Relaxed structures from a DFT study of an adatom of F on free-standing monolayer SnS (puckered)

They can include metastable forms and reference structures, such as a clean host or a free molecule. Learned potentials proposed many of the starting structures, and made any amorphous part.

A slab (FS50Sn50, net moment 1 μB), relaxed in HSE06:
101
Lattice="19.8228 0 0 0 22.1929 0 0 0 19" pbc="T T F"
Sn 0.021 4.435 7.096
Sn 15.838 4.435 7.097
Sn 15.865 0.02 7.247
Sn 19.817 0.019 7.247
S 17.841 2.734 7.24
Sn 3.973 4.422 7.208
Sn 7.929 4.435 7.24
Sn 11.885 4.422 7.208
Sn 15.864 8.874 7.245
Sn 19.817 8.874 7.245
Sn 3.959 8.886 7.275
Sn 7.929 8.889 7.272
Sn 11.899 8.886 7.275
Sn 0 13.323 7.299
Sn 3.964 13.321 7.313
Sn 7.929 13.317 7.325
Sn 11.894 13.321 7.313
Sn 15.858 13.323 7.299
Sn 0.001 17.753 7.303
Sn 3.963 17.76 7.318
Sn 7.929 17.767 7.323
Sn 11.896 17.761 7.318
Sn 15.857 17.753 7.303
Sn 3.962 22.19 7.27
Sn 7.929 22.17 7.269
Sn 11.897 22.19 7.269
S 1.993 2.688 7.576
S 5.952 2.698 7.627
S 9.906 2.698 7.627
S 13.866 2.688 7.577
S 1.976 7.142 7.618
S 13.882 7.141 7.618
S 17.841 7.122 7.593
S 5.944 7.152 7.633
S 9.914 7.152 7.633
S 1.983 11.584 7.676
S 5.946 11.578 7.692
S 9.913 11.577 7.692
S 13.875 11.583 7.676
S 17.84 11.587 7.668
S 1.983 16.019 7.699
S 5.943 16.03 7.709
S 9.916 16.03 7.709
S 13.875 16.02 7.699
S 17.84 16.02 7.69
S 5.943 20.445 7.678
S 9.915 20.445 7.678
S 1.964 20.48 7.684
S 13.895 20.48 7.683
S 17.841 20.478 7.656
S 15.905 4.809 9.654
S 19.776 4.809 9.653
S 3.952 4.911 9.731
S 11.906 4.912 9.732
S 3.956 0.509 9.78
S 7.929 0.49 9.782
S 11.902 0.509 9.779
S 15.898 0.578 9.775
S 19.784 0.577 9.775
S 7.929 4.928 9.758
S 3.951 9.331 9.804
S 7.929 9.336 9.803
S 11.908 9.33 9.804
S 15.866 9.334 9.771
S 19.815 9.334 9.77
S 3.963 13.793 9.835
S 7.93 13.798 9.846
S 11.896 13.793 9.835
S 15.86 13.793 9.822
S 19.821 13.793 9.822
S 3.951 18.262 9.837
S 7.929 18.256 9.842
S 11.908 18.263 9.837
S 15.864 18.252 9.82
S 19.818 18.252 9.82
Sn 17.842 2.265 9.934
Sn 1.986 2.293 10.124
Sn 13.872 2.293 10.125
Sn 1.936 6.59 10.119
Sn 13.921 6.591 10.119
Sn 17.841 6.563 10.103
Sn 5.939 6.653 10.148
Sn 9.919 6.653 10.148
Sn 5.946 2.228 10.155
Sn 9.913 2.228 10.155
Sn 1.965 11.066 10.189
Sn 5.937 11.064 10.205
Sn 9.921 11.063 10.205
Sn 13.893 11.065 10.19
Sn 17.84 11.065 10.181
Sn 1.977 15.526 10.217
Sn 5.943 15.53 10.226
Sn 9.916 15.53 10.226
Sn 13.881 15.526 10.217
Sn 17.84 15.529 10.21
Sn 1.974 19.988 10.204
Sn 5.945 19.997 10.205
Sn 9.914 19.998 10.204
Sn 13.884 19.989 10.204
Sn 17.841 19.998 10.187
F 17.842 2.372 11.904

A slab (FS50Sn50, charge -1), relaxed in HSE06:
101
Lattice="19.8228 0 0 0 22.1929 0 0 0 19" pbc="T T F"
Sn 15.942 4.3 6.898
Sn 19.739 4.3 6.898
Sn 3.916 4.397 6.938
Sn 7.929 4.441 6.933
Sn 11.942 4.397 6.938
Sn 3.949 8.884 6.902
Sn 7.929 8.867 6.904
Sn 11.909 8.884 6.902
Sn 15.871 8.851 6.896
Sn 19.81 8.851 6.896
Sn 3.961 13.34 6.903
Sn 7.929 13.346 6.898
Sn 11.897 13.34 6.903
Sn 15.862 13.351 6.911
Sn 19.819 13.351 6.911
Sn 3.965 17.791 6.934
Sn 7.929 17.767 6.926
Sn 11.893 17.791 6.934
Sn 7.929 0 6.956
Sn 15.902 0.065 7.016
Sn 19.779 0.065 7.016
Sn 0.004 17.817 6.959
Sn 15.854 17.817 6.959
Sn 3.949 22.186 6.964
Sn 11.909 22.186 6.964
S 17.841 2.602 7.236
S 1.97 2.625 7.34
S 13.889 2.625 7.34
S 5.944 2.711 7.323
S 9.915 2.711 7.323
S 5.936 7.142 7.281
S 9.922 7.142 7.281
S 17.841 7.123 7.287
S 1.987 7.16 7.283
S 13.871 7.16 7.283
S 1.975 11.61 7.275
S 5.948 11.607 7.27
S 9.91 11.607 7.27
S 13.883 11.61 7.275
S 17.84 11.618 7.281
S 5.949 16.03 7.287
S 9.91 16.03 7.287
S 1.983 16.055 7.3
S 13.875 16.055 7.3
S 17.841 16.072 7.312
S 1.994 20.461 7.349
S 5.957 20.456 7.34
S 9.901 20.456 7.34
S 13.864 20.461 7.349
S 17.841 20.47 7.356
S 0.005 4.9 9.419
S 3.946 4.922 9.441
S 11.913 4.922 9.441
S 15.854 4.9 9.419
S 7.929 4.951 9.443
S 3.967 9.392 9.414
S 7.929 9.374 9.413
S 11.892 9.392 9.414
S 15.862 9.379 9.408
S 19.819 9.379 9.408
S 0 13.83 9.428
S 3.962 13.813 9.419
S 7.929 13.811 9.415
S 11.896 13.813 9.419
S 15.859 13.83 9.428
S 3.98 0.484 9.485
S 7.929 0.502 9.469
S 11.878 0.484 9.485
S 0.016 18.248 9.48
S 3.989 18.219 9.454
S 7.929 18.214 9.452
S 11.869 18.219 9.453
S 15.843 18.248 9.48
S 0.046 0.368 9.553
S 15.812 0.367 9.553
Sn 5.943 2.231 9.842
Sn 9.916 2.231 9.842
Sn 1.931 6.637 9.8
Sn 13.927 6.637 9.8
Sn 17.841 6.585 9.81
Sn 5.923 6.668 9.799
Sn 9.935 6.668 9.799
Sn 1.973 11.111 9.79
Sn 5.947 11.119 9.787
Sn 9.911 11.119 9.787
Sn 13.886 11.111 9.79
Sn 17.841 11.103 9.794
Sn 5.945 15.549 9.804
Sn 9.913 15.549 9.804
Sn 1.984 15.561 9.813
Sn 13.874 15.561 9.813
Sn 17.84 15.567 9.821
Sn 5.95 19.952 9.849
Sn 9.908 19.952 9.849
Sn 1.955 2.187 9.865
Sn 13.903 2.187 9.865
Sn 1.988 19.987 9.867
Sn 13.87 19.987 9.867
Sn 17.841 20.007 9.893
Sn 17.841 1.831 10.527
F 17.841 0.604 12.104

A slab (FS50Sn50, net moment 1 μB), relaxed in HSE06:
101
Lattice="19.8228 0 0 0 22.1929 0 0 0 19" pbc="T T F"
Sn 0.021 4.435 7.097
Sn 15.836 4.435 7.096
S 17.84 2.736 7.238
Sn 3.972 4.421 7.21
Sn 7.929 4.435 7.242
Sn 11.885 4.421 7.21
Sn 15.863 8.876 7.249
Sn 19.817 8.876 7.249
Sn 15.865 0.018 7.252
Sn 19.816 0.018 7.252
Sn 3.959 8.887 7.28
Sn 7.929 8.89 7.277
Sn 11.899 8.887 7.28
Sn 0.001 13.324 7.307
Sn 3.965 13.322 7.322
Sn 7.929 13.318 7.335
Sn 11.894 13.322 7.322
Sn 15.858 13.324 7.307
Sn 0.002 17.753 7.312
Sn 3.963 17.76 7.327
Sn 7.929 17.767 7.333
Sn 11.896 17.76 7.327
Sn 15.857 17.753 7.312
Sn 3.962 22.189 7.275
Sn 7.929 22.169 7.275
Sn 11.896 22.189 7.275
S 1.992 2.687 7.578
S 5.952 2.697 7.63
S 9.906 2.697 7.63
S 13.865 2.687 7.578
S 1.976 7.142 7.621
S 13.882 7.143 7.621
S 17.84 7.124 7.596
S 5.944 7.152 7.636
S 9.913 7.152 7.636
S 1.983 11.584 7.683
S 5.947 11.579 7.7
S 9.912 11.579 7.7
S 13.875 11.585 7.683
S 17.841 11.588 7.674
S 1.984 16.019 7.708
S 5.943 16.03 7.72
S 9.916 16.03 7.72
S 13.875 16.02 7.708
S 17.841 16.02 7.699
S 5.943 20.444 7.686
S 9.915 20.444 7.686
S 1.963 20.479 7.69
S 13.895 20.479 7.69
S 17.841 20.477 7.663
S 15.905 4.809 9.654
S 19.775 4.809 9.654
S 3.951 4.911 9.733
S 11.906 4.911 9.733
S 3.955 0.51 9.785
S 7.929 0.492 9.788
S 11.903 0.51 9.785
S 15.898 0.579 9.779
S 19.783 0.579 9.779
S 7.929 4.927 9.761
S 3.951 9.329 9.81
S 7.929 9.334 9.808
S 11.907 9.33 9.81
S 15.866 9.333 9.776
S 19.814 9.332 9.776
S -0.002 13.793 9.831
S 3.963 13.792 9.845
S 11.896 13.792 9.845
S 15.861 13.793 9.831
S 3.951 18.263 9.846
S 11.908 18.263 9.846
S 15.864 18.253 9.829
S 19.818 18.253 9.828
Sn 17.84 2.27 9.934
S 7.929 13.798 9.856
S 7.929 18.257 9.851
Sn 1.985 2.295 10.127
Sn 13.873 2.295 10.127
Sn 1.935 6.589 10.122
Sn 13.922 6.589 10.122
Sn 17.84 6.564 10.106
Sn 5.945 2.23 10.158
Sn 9.913 2.23 10.158
Sn 5.938 6.652 10.151
Sn 9.919 6.653 10.151
Sn 1.965 11.064 10.196
Sn 5.937 11.062 10.212
Sn 9.921 11.062 10.212
Sn 13.893 11.064 10.196
Sn 17.841 11.064 10.188
Sn 1.977 15.525 10.227
Sn 5.943 15.529 10.236
Sn 9.916 15.529 10.236
Sn 13.882 15.526 10.227
Sn 17.841 15.529 10.22
Sn 1.974 19.99 10.211
Sn 5.945 19.999 10.213
Sn 9.914 19.999 10.213
Sn 13.884 19.99 10.212
Sn 17.841 19.999 10.194
F 17.838 2.385 11.904

A slab (FS50Sn50, charge +1), relaxed in r2SCAN+rVV10:
101
Lattice="19.7938 0 0 0 21.7673 0 0 0 19" pbc="T T F"
Sn 0.119 4.452 7.238
Sn 15.721 4.451 7.239
S 17.818 2.717 7.417
Sn 4.027 4.371 7.441
Sn 11.807 4.373 7.438
Sn 15.836 0 7.46
Sn 19.791 0.001 7.462
Sn 7.916 4.343 7.506
Sn 15.842 8.765 7.506
Sn 19.788 8.765 7.507
Sn 3.962 8.727 7.577
Sn 11.873 8.725 7.577
Sn 7.916 8.761 7.576
Sn 0.007 13.077 7.62
Sn 15.829 13.077 7.621
Sn 0.006 17.384 7.614
Sn 15.829 17.384 7.614
Sn 7.917 21.73 7.573
Sn 3.954 21.762 7.554
Sn 11.878 21.762 7.552
Sn 7.92 13.028 7.716
Sn 3.958 13.078 7.663
Sn 11.877 13.077 7.665
Sn 3.967 17.405 7.671
Sn 7.918 17.432 7.686
Sn 11.869 17.406 7.671
S 2.019 2.679 7.825
S 13.814 2.68 7.821
S 13.899 6.949 7.904
S 1.94 6.953 7.908
S 17.814 7.009 7.854
S 5.947 2.613 7.953
S 9.887 2.615 7.952
S 5.948 7.016 7.981
S 9.885 7.017 7.979
S 17.815 11.332 8.02
S 1.93 20.075 8.045
S 13.904 20.075 8.043
S 17.814 20.059 7.953
S 1.991 11.336 8.054
S 5.916 11.292 8.097
S 9.924 11.287 8.098
S 13.844 11.335 8.054
S 1.988 15.663 8.093
S 5.945 15.685 8.133
S 9.892 15.687 8.133
S 13.847 15.663 8.093
S 17.814 15.658 8.062
S 5.921 20.024 8.056
S 9.913 20.023 8.055
S 15.988 4.599 9.796
S 19.652 4.611 9.794
Sn 17.809 2.444 9.871
S 15.965 0.732 9.966
S 19.658 0.734 9.966
S 3.959 4.823 9.987
S 7.915 4.797 10.037
S 11.874 4.827 9.985
S 3.908 0.514 10.064
S 7.917 0.463 10.095
S 11.924 0.515 10.062
S 3.888 9.041 10.136
S 11.953 9.032 10.137
S 7.917 9.119 10.139
S 15.851 9.114 10.056
S 19.779 9.113 10.056
S 15.856 17.875 10.139
S 19.772 17.874 10.139
S 7.92 13.449 10.25
S 3.958 13.486 10.205
S 11.877 13.487 10.206
S 15.839 13.476 10.162
S 19.789 13.477 10.161
S 3.923 17.902 10.201
S 7.917 17.912 10.214
S 11.912 17.903 10.2
Sn 1.974 2.345 10.4
Sn 13.855 2.347 10.396
Sn 17.815 6.443 10.364
Sn 1.981 6.504 10.412
Sn 13.844 6.516 10.409
Sn 5.927 2.197 10.501
Sn 9.904 2.197 10.499
Sn 5.957 6.532 10.506
Sn 9.871 6.532 10.504
Sn 17.816 10.85 10.545
Sn 17.814 19.634 10.503
Sn 1.94 10.837 10.572
Sn 5.901 10.804 10.613
Sn 9.934 10.8 10.612
Sn 13.898 10.836 10.572
Sn 1.967 15.213 10.624
Sn 13.868 15.213 10.625
Sn 17.814 15.218 10.599
Sn 1.956 19.611 10.574
Sn 5.928 19.645 10.6
Sn 9.906 19.645 10.599
Sn 13.879 19.612 10.574
Sn 5.937 15.206 10.658
Sn 9.9 15.208 10.658
F 17.821 2.849 11.762

A slab (FS50Sn50, charge +1), relaxed in rev-vdW-DF2:
101
Lattice="20.2639 0 0 0 21.2164 0 0 0 19" pbc="T T F"
Sn 0.076 4.344 7.197
Sn 16.137 4.348 7.206
Sn 0.003 0.052 7.335
Sn 16.208 0.054 7.338
S 18.242 2.513 7.316
Sn 4.097 4.31 7.379
Sn 8.105 4.285 7.428
Sn 12.115 4.314 7.386
Sn 16.227 8.583 7.405
Sn 20.247 8.584 7.402
Sn 8.107 0.031 7.478
Sn 4.057 0.052 7.451
Sn 12.156 0.056 7.454
Sn 4.058 8.56 7.47
Sn 8.103 8.583 7.47
Sn 12.151 8.563 7.475
Sn 0 12.809 7.483
Sn 4.031 12.818 7.527
Sn 12.178 12.817 7.529
Sn 16.21 12.81 7.485
Sn 0.004 17.029 7.479
Sn 4.066 17.029 7.544
Sn 12.147 17.03 7.545
Sn 16.206 17.027 7.48
Sn 8.104 12.782 7.597
Sn 8.107 17.052 7.557
S 2.058 2.54 7.719
S 14.153 2.543 7.723
S 18.237 6.775 7.73
S 6.083 2.497 7.824
S 10.129 2.499 7.826
S 1.984 6.721 7.764
S 14.229 6.718 7.769
S 6.09 6.787 7.841
S 10.118 6.789 7.843
S 18.238 11.004 7.844
S 18.237 19.491 7.767
S 2.035 11.006 7.874
S 6.044 10.968 7.909
S 10.169 10.963 7.909
S 14.175 11.006 7.876
S 2.039 15.234 7.902
S 6.098 15.221 7.948
S 14.172 15.231 7.905
S 18.237 15.232 7.872
S 2.003 19.492 7.869
S 6.074 19.464 7.896
S 10.139 19.464 7.896
S 14.21 19.496 7.871
S 10.117 15.225 7.95
Sn 18.239 2.389 9.844
S 16.413 4.396 9.792
S 20.075 4.405 9.784
S 16.365 0.606 9.893
S 20.114 0.605 9.89
S 4.011 0.423 10.009
S 8.105 0.393 10.046
S 12.199 0.424 10.012
S 8.104 4.616 9.998
S 4.056 4.659 9.96
S 12.153 4.664 9.967
S 16.229 8.855 9.986
S 20.248 8.853 9.984
S 16.229 17.385 10.046
S 20.246 17.385 10.045
S 3.955 8.763 10.068
S 12.257 8.762 10.073
S 8.102 8.879 10.066
S 4.043 13.114 10.109
S 12.166 13.112 10.112
S 16.218 13.105 10.061
S 20.258 13.106 10.059
S 4.031 17.38 10.12
S 8.106 17.393 10.129
S 12.184 17.383 10.121
S 8.109 13.035 10.181
Sn 1.994 2.288 10.32
Sn 14.218 2.288 10.323
Sn 18.241 6.349 10.293
Sn 2.117 6.508 10.319
Sn 14.085 6.52 10.324
Sn 6.062 2.18 10.403
Sn 10.148 2.181 10.405
Sn 6.106 6.413 10.407
Sn 10.098 6.414 10.408
Sn 1.965 10.658 10.437
Sn 14.247 10.66 10.439
Sn 18.239 10.656 10.415
Sn 18.238 14.923 10.446
Sn 2.028 19.156 10.435
Sn 14.186 19.159 10.438
Sn 18.237 19.229 10.366
Sn 6.063 10.641 10.464
Sn 10.138 10.645 10.463
Sn 2.006 14.91 10.474
Sn 6.065 14.889 10.511
Sn 10.146 14.889 10.514
Sn 14.205 14.907 10.476
Sn 6.082 19.193 10.474
Sn 10.132 19.194 10.475
F 18.247 2.587 11.803

A slab (FS98Sn98, charge +1), relaxed in r2SCAN+rVV10:
197
Lattice="27.7113 0 0 0 30.4743 0 0 0 19" pbc="T T F"
Sn 0.132 4.455 7.227
Sn 23.665 4.469 7.297
Sn 27.697 0.033 7.433
S 25.768 2.711 7.411
Sn 4.04 4.37 7.424
Sn 3.946 -0.002 7.531
Sn 23.741 0.033 7.465
Sn 7.945 4.339 7.52
Sn 15.793 4.347 7.537
Sn 19.708 4.421 7.477
Sn 3.985 8.731 7.541
Sn 0.005 8.756 7.492
Sn 23.771 8.759 7.502
Sn 19.792 0.026 7.561
Sn 11.87 4.334 7.551
Sn 7.943 8.738 7.563
Sn 11.861 8.73 7.584
Sn 19.766 8.726 7.566
Sn 15.777 8.759 7.579
Sn 0.017 13.084 7.587
Sn 3.965 13.072 7.615
Sn 19.805 13.069 7.638
Sn 23.757 13.082 7.598
Sn 0.004 17.405 7.638
Sn 23.75 17.404 7.642
Sn -0.001 21.741 7.639
Sn 23.748 21.74 7.646
Sn 3.941 26.117 7.634
Sn 19.809 26.119 7.647
Sn 23.749 26.095 7.603
Sn 27.704 26.094 7.595
Sn 7.913 30.436 7.566
Sn 11.874 30.438 7.587
Sn 15.837 30.45 7.585
Sn 15.855 13.039 7.68
Sn 7.903 13.061 7.652
Sn 11.865 13.087 7.655
Sn 3.968 17.415 7.656
Sn 7.922 17.413 7.681
Sn 11.894 17.378 7.708
Sn 15.843 17.401 7.694
Sn 19.789 17.407 7.671
Sn 3.962 21.75 7.661
Sn 19.791 21.747 7.673
Sn 7.929 21.754 7.687
Sn 11.884 21.767 7.698
Sn 15.836 21.756 7.694
Sn 7.908 26.119 7.651
Sn 11.879 26.104 7.658
Sn 15.847 26.122 7.661
S 2.026 2.677 7.803
S 21.716 2.723 7.846
S 5.957 2.612 7.938
S 21.834 6.937 7.91
S 1.963 6.966 7.884
S 25.733 6.997 7.858
S 25.715 28.798 7.93
S 9.9 2.596 7.979
S 13.845 2.598 7.988
S 17.798 2.645 7.974
S 5.962 7.002 7.953
S 9.901 6.983 7.994
S 13.834 6.996 8.008
S 17.766 7.033 7.982
S 1.988 11.327 8.005
S 5.917 11.296 8.042
S 21.771 11.323 8.019
S 25.742 11.336 7.988
S 25.725 24.366 8.046
S 5.911 28.727 8.02
S 9.891 28.71 8.045
S 17.839 28.742 8.037
S 1.917 28.797 8.013
S 21.816 28.809 8.032
S 17.876 11.244 8.058
S 9.89 11.34 8.07
S 13.851 11.345 8.078
S 13.887 15.62 8.118
S 1.987 15.67 8.066
S 5.945 15.676 8.095
S 9.897 15.656 8.113
S 17.812 15.662 8.111
S 21.77 15.659 8.075
S 25.729 15.657 8.056
S 1.98 20.01 8.083
S 5.945 20.017 8.109
S 9.911 20.018 8.122
S 13.859 20.026 8.131
S 17.813 20.011 8.119
S 21.768 20.005 8.094
S 25.729 20.006 8.076
S 1.966 24.372 8.063
S 5.909 24.395 8.092
S 9.887 24.383 8.106
S 13.873 24.383 8.111
S 17.845 24.4 8.105
S 21.778 24.371 8.076
S 13.865 28.72 8.052
S 27.636 4.654 9.782
S 27.559 0.749 9.933
Sn 25.684 2.461 9.873
S 23.996 4.525 9.85
S 3.898 0.51 10.041
S 23.859 0.74 9.98
S 3.968 4.817 9.965
S 7.918 4.79 10.05
S 19.754 4.897 10.021
S 23.787 9.135 10.046
S 27.708 9.115 10.035
S 7.892 0.448 10.089
S 11.868 0.443 10.112
S 15.849 0.46 10.111
S 19.834 0.527 10.073
S 11.863 4.779 10.084
S 15.796 4.798 10.067
S 19.905 9 10.132
S 3.91 9.06 10.092
S 7.906 9.125 10.111
S 11.859 9.141 10.126
S 15.818 9.156 10.131
S 0.005 13.471 10.127
S 23.759 13.46 10.139
S 23.776 26.602 10.123
S 27.679 26.6 10.114
S 15.891 13.411 10.221
S 3.953 13.473 10.154
S 7.893 13.462 10.19
S 11.873 13.476 10.2
S 19.809 13.471 10.175
S 3.954 17.836 10.191
S 7.922 17.838 10.216
S 11.892 17.813 10.238
S 15.838 17.832 10.227
S 19.802 17.825 10.206
S 23.757 17.823 10.177
S 27.707 17.823 10.172
S 3.943 22.201 10.192
S 7.906 22.213 10.216
S 11.879 22.221 10.228
S 15.855 22.215 10.224
S 19.808 22.199 10.204
S 23.758 22.192 10.176
S 27.702 22.195 10.169
S 3.899 26.62 10.163
S 7.884 26.591 10.178
S 11.877 26.574 10.185
S 15.865 26.595 10.188
S 19.847 26.622 10.176
Sn 1.953 2.347 10.378
Sn 21.758 2.378 10.408
Sn 25.763 6.439 10.369
Sn 1.983 6.494 10.39
Sn 21.619 6.711 10.428
Sn 5.912 2.193 10.482
Sn 9.88 2.176 10.519
Sn 13.846 2.181 10.528
Sn 17.814 2.206 10.512
Sn 5.961 6.538 10.48
Sn 9.888 6.518 10.522
Sn 13.813 6.522 10.534
Sn 17.716 6.559 10.511
Sn 1.962 10.844 10.527
Sn 21.84 10.867 10.539
Sn 25.762 10.869 10.515
Sn 1.943 28.341 10.539
Sn 25.731 28.366 10.478
Sn 5.907 10.825 10.562
Sn 17.806 10.84 10.572
Sn 9.877 10.864 10.594
Sn 13.816 10.878 10.605
Sn 1.979 15.211 10.594
Sn 5.921 15.21 10.622
Sn 9.876 15.202 10.642
Sn 13.878 15.176 10.643
Sn 17.843 15.205 10.638
Sn 21.79 15.211 10.604
Sn 25.742 15.206 10.585
Sn 1.972 19.567 10.615
Sn 5.933 19.573 10.639
Sn 9.905 19.565 10.65
Sn 17.823 19.567 10.649
Sn 21.784 19.564 10.626
Sn 25.734 19.564 10.609
Sn 1.962 23.935 10.596
Sn 5.924 23.942 10.622
Sn 17.832 23.944 10.635
Sn 21.789 23.932 10.608
Sn 25.731 23.94 10.585
Sn 9.893 23.955 10.638
Sn 13.864 23.955 10.643
Sn 5.912 28.347 10.561
Sn 9.886 28.312 10.586
Sn 13.861 28.313 10.593
Sn 21.802 28.337 10.557
Sn 17.835 28.351 10.576
Sn 13.863 19.569 10.66
F 25.858 2.812 11.773

A slab (FS50Sn50, net moment 1 μB), relaxed in rev-vdW-DF2:
101
Lattice="20.2639 0 0 0 21.2164 0 0 0 19" pbc="T T F"
S 18.236 2.51 7.12
Sn 16.214 4.278 7.069
Sn 20.26 4.278 7.071
Sn 4.048 0.046 7.229
Sn 8.105 0.036 7.243
Sn 12.163 0.046 7.228
Sn 16.223 0.06 7.194
Sn 20.251 0.062 7.194
Sn 4.053 4.284 7.188
Sn 8.105 4.293 7.22
Sn 12.158 4.284 7.188
Sn 8.105 8.548 7.249
Sn 16.215 8.543 7.206
Sn 20.26 8.543 7.206
Sn 4.048 8.547 7.255
Sn 12.163 8.547 7.255
Sn 0.001 12.79 7.262
Sn 4.051 12.792 7.282
Sn 8.105 12.788 7.314
Sn 12.16 12.792 7.281
Sn 16.21 12.79 7.261
Sn 0.003 17.023 7.255
Sn 4.053 17.03 7.288
Sn 8.105 17.036 7.293
Sn 12.157 17.03 7.288
Sn 16.208 17.023 7.255
S 2.028 2.485 7.544
S 14.182 2.485 7.543
S 18.237 6.736 7.549
S 6.078 2.497 7.595
S 10.133 2.497 7.595
S 2.021 6.744 7.577
S 6.078 6.749 7.605
S 10.133 6.749 7.605
S 14.19 6.744 7.578
S 2.03 10.991 7.636
S 14.18 10.991 7.635
S 18.237 10.991 7.619
S 18.237 15.227 7.637
S 2.015 19.476 7.617
S 6.08 19.461 7.64
S 10.13 19.46 7.64
S 14.195 19.476 7.617
S 18.237 19.466 7.586
S 6.078 10.983 7.658
S 10.132 10.983 7.658
S 2.033 15.225 7.653
S 6.078 15.232 7.674
S 10.132 15.232 7.674
S 14.177 15.225 7.651
S 16.289 4.51 9.675
S 20.184 4.508 9.676
S 4.04 0.389 9.791
S 8.106 0.388 9.806
S 12.172 0.39 9.791
S 16.269 0.448 9.769
S 20.206 0.449 9.769
S 4.033 4.616 9.759
S 8.105 4.615 9.786
S 12.177 4.616 9.758
S 4.028 8.826 9.834
S 8.105 8.841 9.828
S 12.182 8.827 9.834
S 16.218 8.841 9.78
S 20.256 8.841 9.78
S 16.215 13.103 9.832
S 20.259 13.103 9.832
S 16.214 17.362 9.82
S 20.26 17.363 9.82
Sn 18.238 2.247 9.923
S 4.049 13.1 9.855
S 8.105 13.1 9.887
S 12.162 13.1 9.854
S 4.036 17.375 9.858
S 8.105 17.366 9.861
S 12.175 17.374 9.857
Sn 2.009 2.214 10.134
Sn 14.203 2.214 10.132
Sn 1.992 6.373 10.129
Sn 14.218 6.374 10.129
Sn 18.237 6.353 10.118
Sn 6.07 2.18 10.168
Sn 10.142 2.18 10.167
Sn 6.075 6.407 10.168
Sn 10.136 6.407 10.168
Sn 2.005 10.636 10.199
Sn 6.065 10.628 10.218
Sn 10.145 10.628 10.217
Sn 14.206 10.636 10.198
Sn 18.237 10.633 10.183
Sn 2.018 14.897 10.221
Sn 6.074 14.897 10.239
Sn 10.136 14.897 10.239
Sn 14.192 14.897 10.22
Sn 18.237 14.905 10.207
Sn 2.018 19.165 10.187
Sn 6.077 19.169 10.214
Sn 10.134 19.169 10.213
Sn 14.193 19.163 10.188
Sn 18.237 19.179 10.171
F 18.241 2.34 11.931
